Relaxed structures from a DFT study of Mn substituting for Si at the coincidence interface of C54 TiSi2(001) with Si-terminated 3C-SiC(111)

They can include metastable forms and reference structures, such as a clean host or a free molecule. Learned potentials proposed many of the starting structures, and made any amorphous part.

A slab (C28MnSi69Ti21, net moment 1.8 μB), relaxed in r2SCAN with the first 23 atoms held:
119
Lattice="7.1153 4.1324 0 -7.1577 4.1324 0 0 0 36.32" pbc="T T F"
Si 2.013 2.316 14.02
Si -1.06 2.913 13.993
Si 0.956 5.28 13.977
Si -2.12 5.855 14.02
Si -0.066 8.226 14.012
Si -4.133 3.515 14.056
Si 4.022 4.667 14.057
C -3.802 5.279 14.547
C 0.277 1.771 14.618
C -0.731 4.649 14.614
C -2.76 2.281 14.693
C 5.426 3.492 14.686
C 2.333 4.121 14.692
C 1.263 7.054 14.693
Ti -1.344 1.059 16.422
Si 0.933 2.021 16.514
Si -1.376 4.418 16.481
Ti 0.907 5.341 16.52
Si -3.173 2.805 16.6
Si 2.775 3.618 16.587
Si -6.112 3.726 16.58
Si -1.448 6.82 16.588
Ti -3.806 5.271 16.728
Si 2.005 2.319 6.502
Si -1.058 2.916 6.504
Si -4.112 3.499 6.5
Si 4.035 4.677 6.501
Si 0.968 5.273 6.504
Si -2.089 5.854 6.5
Si -0.063 8.227 6.503
C 0.304 1.733 7.103
C -2.753 2.316 7.102
C 5.396 3.494 7.097
C 2.332 4.092 7.099
C -0.728 4.682 7.11
C -3.79 5.272 7.101
C 1.301 7.046 7.101
Si 0.304 1.729 9.001
Si -2.756 2.318 8.999
Si 5.394 3.498 8.995
Si 2.331 4.09 8.997
Si -0.733 4.682 9.002
Si -3.792 5.273 8.999
Si 1.301 7.044 8.999
C -1.395 1.134 9.616
C 3.695 2.912 9.617
C 0.629 3.503 9.614
C -2.433 4.092 9.619
C -5.487 4.682 9.621
C 2.664 5.857 9.62
C -0.396 6.454 9.614
Si -1.398 1.135 11.506
Si 3.695 2.909 11.511
Si 0.625 3.494 11.5
Si -2.439 4.093 11.512
Si -5.484 4.684 11.516
Si 2.671 5.859 11.511
Si -0.405 6.46 11.501
C 1.986 2.336 12.121
C -1.083 2.905 12.113
C -4.131 3.482 12.143
C 0.964 5.272 12.117
C -2.089 5.87 12.121
C -0.07 8.229 12.126
C 4.029 4.672 12.152
Ti -0.232 3.201 18.559
Si -0.17 0.465 18.715
Si -2.613 1.709 18.678
Ti -4.901 3.177 18.684
Ti 4.452 3.217 18.677
Si 2.183 4.672 18.694
Si -0.29 5.936 18.737
Si 2.099 1.774 18.832
Si -2.564 4.634 18.832
Si -0.262 1.814 20.801
Ti -2.607 3.168 20.845
Si -0.2 4.58 20.811
Ti 2.147 3.231 20.859
Si -4.967 4.563 20.871
Si 4.58 4.578 20.857
Si 2.084 5.944 20.86
Si -2.644 5.968 20.875
Ti -0.245 7.33 20.855
Ti 0.964 1.139 22.973
Si -1.372 2.547 22.958
Si 3.359 2.527 22.994
Si -3.825 3.854 23.007
Si 0.918 3.875 22.988
Si 5.686 3.854 22.962
Ti -1.421 5.252 22.985
Ti 3.333 5.27 22.979
Si 0.99 6.663 22.983
Ti -1.39 1.122 25.037
Si 0.974 2.55 25.103
Si -6.216 3.869 25.11
Si 3.362 3.932 25.136
Ti -3.782 5.275 25.123
Ti 0.924 5.273 25.123
Si -1.383 6.663 25.128
Si -3.722 2.501 25.176
Si -1.475 3.826 25.153
Si -0.201 0.632 27.201
Si 2.079 1.796 27.215
Si 2.171 4.6 27.207
Ti 4.474 3.073 27.259
Ti -5.003 3.233 27.311
Ti -0.168 3.257 27.326
Si -2.59 4.454 27.329
Si -0.34 5.889 27.262
Mn -2.586 1.714 27.357
Si 0.197 7.438 29.096
Si -4.213 4.903 29.242
Si 2.618 5.726 29.248
Ti 2.261 3.209 29.371
Ti -1.807 5.89 29.446
Si -0.082 1.79 29.509
Ti -2.41 3.024 29.55
Si 4.772 4.462 29.527
Si -0.026 4.144 29.883

A slab (C28MnSi69Ti21, net moment 3.2 μB), relaxed in r2SCAN with the first 23 atoms held:
119
Lattice="7.1153 4.1324 0 -7.1577 4.1324 0 0 0 36.32" pbc="T T F"
Si 2.013 2.316 14.02
Si -1.06 2.913 13.993
Si 0.956 5.28 13.977
Si -2.12 5.855 14.02
Si -0.066 8.226 14.012
Si -4.133 3.515 14.056
Si 4.022 4.667 14.057
C -3.802 5.279 14.547
C 0.277 1.771 14.618
C -0.731 4.649 14.614
C -2.76 2.281 14.693
C 5.426 3.492 14.686
C 2.333 4.121 14.692
C 1.263 7.054 14.693
Ti -1.344 1.059 16.422
Si 0.933 2.021 16.514
Si -1.376 4.418 16.481
Ti 0.907 5.341 16.52
Si -3.173 2.805 16.6
Si 2.775 3.618 16.587
Si -6.112 3.726 16.58
Si -1.448 6.82 16.588
Ti -3.806 5.271 16.728
Si 2.005 2.318 6.502
Si -1.057 2.916 6.504
Si -4.112 3.499 6.5
Si 4.035 4.677 6.502
Si 0.969 5.273 6.504
Si -2.089 5.854 6.5
Si -0.063 8.226 6.503
C 0.304 1.733 7.103
C -2.753 2.316 7.102
C 5.397 3.494 7.097
C 2.332 4.092 7.099
C -0.728 4.682 7.11
C -3.79 5.271 7.101
C 1.301 7.045 7.101
Si 0.304 1.729 9.001
Si -2.756 2.318 8.999
Si 5.394 3.498 8.995
Si 2.331 4.09 8.997
Si -0.733 4.682 9.002
Si -3.792 5.273 8.999
Si 1.302 7.043 9
C -1.395 1.134 9.616
C 3.695 2.912 9.617
C 0.629 3.502 9.614
C -2.433 4.091 9.619
C -5.487 4.681 9.621
C 2.664 5.857 9.62
C -0.396 6.454 9.614
Si -1.398 1.134 11.506
Si 3.695 2.909 11.511
Si 0.625 3.494 11.5
Si -2.439 4.093 11.512
Si -5.484 4.683 11.516
Si 2.671 5.859 11.511
Si -0.405 6.46 11.501
C 1.986 2.336 12.121
C -1.083 2.905 12.113
C -4.131 3.482 12.143
C 0.964 5.272 12.117
C -2.089 5.869 12.121
C -0.07 8.229 12.126
C 4.029 4.672 12.152
Ti -0.229 3.204 18.558
Si -0.165 0.467 18.717
Si -2.609 1.712 18.679
Ti -4.899 3.18 18.685
Ti 4.455 3.222 18.678
Si 2.185 4.676 18.694
Si -0.288 5.942 18.739
Si 2.1 1.78 18.828
Si -2.56 4.636 18.83
Si -0.259 1.816 20.802
Ti -2.598 3.169 20.843
Si -0.191 4.583 20.808
Ti 2.15 3.233 20.855
Si -4.97 4.568 20.866
Si 4.581 4.586 20.862
Si 2.093 5.947 20.862
Si -2.636 5.972 20.866
Ti -0.243 7.336 20.862
Ti 0.968 1.139 22.971
Si -1.362 2.547 22.969
Si 3.367 2.528 22.977
Si -3.819 3.872 22.979
Si 0.918 3.868 22.983
Si 5.689 3.868 22.975
Ti -1.416 5.259 22.973
Ti 3.336 5.269 22.992
Si 0.991 6.664 22.98
Ti -1.396 1.134 25.077
Si -3.754 2.528 25.131
Si 0.993 2.545 25.113
Si -6.202 3.859 25.114
Si -1.45 3.866 25.131
Si 3.322 3.872 25.112
Ti -3.79 5.272 25.101
Ti 0.958 5.272 25.11
Si -1.393 6.656 25.123
Si -0.149 0.558 27.203
Si 2.099 1.736 27.232
Si -2.547 1.82 27.223
Si 2.086 4.501 27.211
Si -0.29 5.854 27.23
Ti 4.495 3.139 27.259
Ti -4.972 3.17 27.323
Ti -0.234 3.188 27.337
Si -2.633 4.575 27.253
Si 2.997 5.523 29.15
Si 0.229 7.345 29.063
Ti 2.348 3.123 29.338
Si -4.317 4.799 29.279
Ti -2.302 3.15 29.374
Mn 5.315 4.553 29.392
Ti -1.791 5.747 29.358
Si 0.075 1.928 29.748
Si 0.174 4.291 29.816

A slab (C28MnSi69Ti21, net moment 5.2 μB), relaxed in r2SCAN with the first 23 atoms held:
119
Lattice="7.1153 4.1324 0 -7.1577 4.1324 0 0 0 36.32" pbc="T T F"
Si 2.013 2.316 14.02
Si -1.06 2.913 13.993
Si 0.956 5.28 13.977
Si -2.12 5.855 14.02
Si -0.066 8.226 14.012
Si -4.133 3.515 14.056
Si 4.022 4.667 14.057
C -3.802 5.279 14.547
C 0.277 1.771 14.618
C -0.731 4.649 14.614
C -2.76 2.281 14.693
C 5.426 3.492 14.686
C 2.333 4.121 14.692
C 1.263 7.054 14.693
Ti -1.344 1.059 16.422
Si 0.933 2.021 16.514
Si -1.376 4.418 16.481
Ti 0.907 5.341 16.52
Si -3.173 2.805 16.6
Si 2.775 3.618 16.587
Si -6.112 3.726 16.58
Si -1.448 6.82 16.588
Ti -3.806 5.271 16.728
Si 2.005 2.319 6.498
Si -1.055 2.909 6.499
Si -4.116 3.5 6.498
Si 4.033 4.681 6.497
Si 0.972 5.271 6.499
Si -2.091 5.861 6.495
Si -0.061 8.222 6.5
C 0.308 1.728 7.106
C -2.754 2.319 7.103
C 5.396 3.499 7.101
C 2.334 4.09 7.102
C -0.728 4.681 7.101
C -3.789 5.272 7.103
C 1.303 7.042 7.105
Si 0.305 1.727 9.002
Si -2.756 2.319 9
Si 5.394 3.499 8.996
Si 2.332 4.089 8.999
Si -0.733 4.682 8.997
Si -3.791 5.273 8.999
Si 1.302 7.042 9.002
C -1.395 1.135 9.617
C 3.696 2.912 9.618
C 0.629 3.503 9.613
C -2.432 4.092 9.618
C -5.486 4.681 9.623
C 2.664 5.856 9.621
C -0.397 6.454 9.614
Si -1.398 1.135 11.507
Si 3.695 2.909 11.511
Si 0.625 3.495 11.499
Si -2.438 4.093 11.511
Si -5.484 4.683 11.517
Si 2.671 5.859 11.512
Si -0.405 6.46 11.5
C 1.986 2.336 12.121
C -1.083 2.905 12.113
C -4.13 3.482 12.143
C 0.964 5.272 12.117
C -2.089 5.87 12.121
C -0.07 8.229 12.125
C 4.029 4.672 12.152
Ti -0.23 3.202 18.559
Si -0.167 0.468 18.716
Si -2.611 1.713 18.678
Ti -4.9 3.179 18.684
Ti 4.454 3.219 18.677
Si 2.185 4.674 18.693
Si -0.289 5.938 18.737
Si 2.101 1.778 18.83
Si -2.563 4.63 18.832
Si -0.264 1.813 20.807
Ti -2.6 3.166 20.85
Si -0.191 4.581 20.811
Ti 2.147 3.232 20.856
Si -4.976 4.566 20.868
Si 4.582 4.583 20.856
Si 2.087 5.946 20.856
Si -2.632 5.97 20.866
Ti -0.244 7.334 20.853
Ti 0.965 1.142 22.98
Si -1.363 2.549 22.985
Si 3.362 2.514 22.973
Si -3.82 3.868 22.981
Si 0.917 3.859 22.991
Si 5.69 3.868 22.964
Ti -1.419 5.251 22.976
Ti 3.334 5.266 22.976
Si 0.977 6.656 22.976
Ti -1.432 1.129 25.082
Si -3.748 2.537 25.117
Si 3.309 3.85 25.07
Si -6.187 3.862 25.099
Ti -3.794 5.265 25.106
Ti 0.959 5.266 25.108
Si -1.413 6.659 25.081
Si 0.969 2.541 25.157
Si -1.455 3.87 25.18
Si -0.155 0.565 27.137
Si -2.61 1.738 27.247
Ti 4.52 3.152 27.218
Si 2.215 4.558 27.205
Si -0.325 5.971 27.201
Si 2.169 1.801 27.252
Ti -5.008 3.169 27.288
Si -2.641 4.557 27.31
Ti -0.21 3.286 27.408
Mn -0.056 7.522 29.021
Si 0.967 5.392 29.291
Si 0.094 1.575 29.386
Ti -2.674 2.905 29.388
Ti 2.342 3.229 29.358
Si -4.578 4.773 29.352
Ti -1.738 5.671 29.402
Si 4.885 4.31 29.542
Si -0.315 3.651 30.26

A slab (C28MnSi69Ti21, net moment 3.9 μB), relaxed in r2SCAN with the first 23 atoms held:
119
Lattice="7.1153 4.1324 0 -7.1577 4.1324 0 0 0 36.32" pbc="T T F"
Si 2.013 2.316 14.02
Si -1.06 2.913 13.993
Si 0.956 5.28 13.977
Si -2.12 5.855 14.02
Si -0.066 8.226 14.012
Si -4.133 3.515 14.056
Si 4.022 4.667 14.057
C -3.802 5.279 14.547
C 0.277 1.771 14.618
C -0.731 4.649 14.614
C -2.76 2.281 14.693
C 5.426 3.492 14.686
C 2.333 4.121 14.692
C 1.263 7.054 14.693
Ti -1.344 1.059 16.422
Si 0.933 2.021 16.514
Si -1.376 4.418 16.481
Ti 0.907 5.341 16.52
Si -3.173 2.805 16.6
Si 2.775 3.618 16.587
Si -6.112 3.726 16.58
Si -1.448 6.82 16.588
Ti -3.806 5.271 16.728
Si 2.005 2.319 6.497
Si -1.055 2.909 6.499
Si -4.116 3.5 6.498
Si 4.033 4.681 6.497
Si 0.972 5.271 6.499
Si -2.091 5.861 6.495
Si -0.061 8.222 6.5
C 0.308 1.728 7.106
C -2.754 2.319 7.103
C 5.396 3.499 7.1
C 2.334 4.09 7.102
C -0.729 4.681 7.101
C -3.789 5.272 7.103
C 1.302 7.042 7.105
Si 0.305 1.727 9.002
Si -2.756 2.319 8.999
Si 5.394 3.499 8.996
Si 2.332 4.089 8.999
Si -0.733 4.682 8.997
Si -3.791 5.272 8.999
Si 1.302 7.042 9.002
C -1.395 1.135 9.617
C 3.696 2.911 9.618
C 0.629 3.503 9.613
C -2.432 4.092 9.618
C -5.486 4.681 9.623
C 2.664 5.856 9.621
C -0.397 6.453 9.614
Si -1.398 1.135 11.507
Si 3.695 2.909 11.511
Si 0.625 3.494 11.499
Si -2.438 4.093 11.511
Si -5.484 4.683 11.517
Si 2.671 5.859 11.512
Si -0.405 6.46 11.5
C 1.986 2.336 12.121
C -1.083 2.905 12.113
C -4.13 3.482 12.143
C 0.964 5.272 12.117
C -2.089 5.869 12.121
C -0.07 8.229 12.125
C 4.029 4.672 12.152
Ti -0.231 3.201 18.557
Si -0.166 0.466 18.715
Si -2.61 1.71 18.678
Ti -4.9 3.177 18.686
Ti 4.453 3.219 18.679
Si 2.182 4.673 18.694
Si -0.288 5.939 18.738
Si 2.098 1.778 18.827
Si -2.562 4.633 18.83
Si -0.265 1.812 20.8
Ti -2.599 3.167 20.842
Si -0.193 4.58 20.807
Ti 2.149 3.23 20.855
Si -4.972 4.565 20.864
Si 4.579 4.583 20.862
Si 2.096 5.944 20.862
Si -2.637 5.969 20.869
Ti -0.244 7.334 20.857
Ti 0.964 1.142 22.968
Si 3.363 2.524 22.983
Si -1.363 2.55 22.972
Si -3.817 3.869 22.974
Si 0.912 3.862 22.98
Si 5.686 3.862 22.968
Ti -1.419 5.254 22.977
Ti 3.336 5.259 22.997
Si 0.98 6.65 22.971
Ti -1.423 1.132 25.063
Si -3.769 2.533 25.114
Si 0.991 2.557 25.118
Si -6.197 3.859 25.081
Si 3.313 3.859 25.136
Ti -3.794 5.261 25.101
Ti 0.961 5.263 25.107
Si -1.401 6.652 25.116
Si -1.448 3.87 25.157
Si -0.089 0.655 27.095
Si 2.157 1.789 27.222
Si -2.565 1.855 27.19
Si -0.279 5.898 27.227
Ti -5.009 3.212 27.275
Ti 4.55 3.181 27.27
Si -2.645 4.602 27.284
Si 2.17 4.58 27.287
Ti -0.205 3.264 27.387
Si -0.15 7.62 29.012
Si 3.898 4.826 29.219
Si -4.37 4.786 29.299
Ti -2.507 3.081 29.386
Ti 2.115 3.066 29.378
Ti -1.741 5.689 29.378
Mn 1.357 5.709 29.432
Si -0.232 1.731 29.534
Si -0.157 3.94 30.2
